Relaxed structures from a DFT study of gaseous Ni(CO)(N2); name: carbonyl(dinitrogen)nickel

They can include metastable forms and fragments. An ion may have rearranged or come apart. Learned potentials proposed many of the starting structures.

The neutral form of Ni(CO)(N2) (1 C, 2 N, 1 Ni and 1 O atoms, singlet), relaxed in ωB97X-D3(BJ):
5
pbc="F F F"
Ni -0.022 -0.02 -0.003
C -1.005 -1.397 -0.406
O -1.646 -2.299 -0.671
N 1.024 1.426 0.415
N 1.65 2.29 0.665

The cation of Ni(CO)(N2) (1 C, 2 N, 1 Ni and 1 O atoms, charge +1, doublet), relaxed in ωB97X-D3(BJ):
5
pbc="F F F"
Ni -0.011 0.005 0
C -1.825 0.613 0.041
O -2.883 0.966 0.065
N 1.844 -0.618 -0.042
N 2.876 -0.966 -0.065

The anion of Ni(CO)(N2) (1 C, 2 N, 1 Ni and 1 O atoms, charge -1, doublet), relaxed in ωB97X-D3(BJ):
5
pbc="F F F"
Ni -0.019 -0.025 -0.006
C -0.997 -1.374 -0.352
O -1.668 -2.303 -0.593
N 1.013 1.398 0.359
N 1.67 2.304 0.592
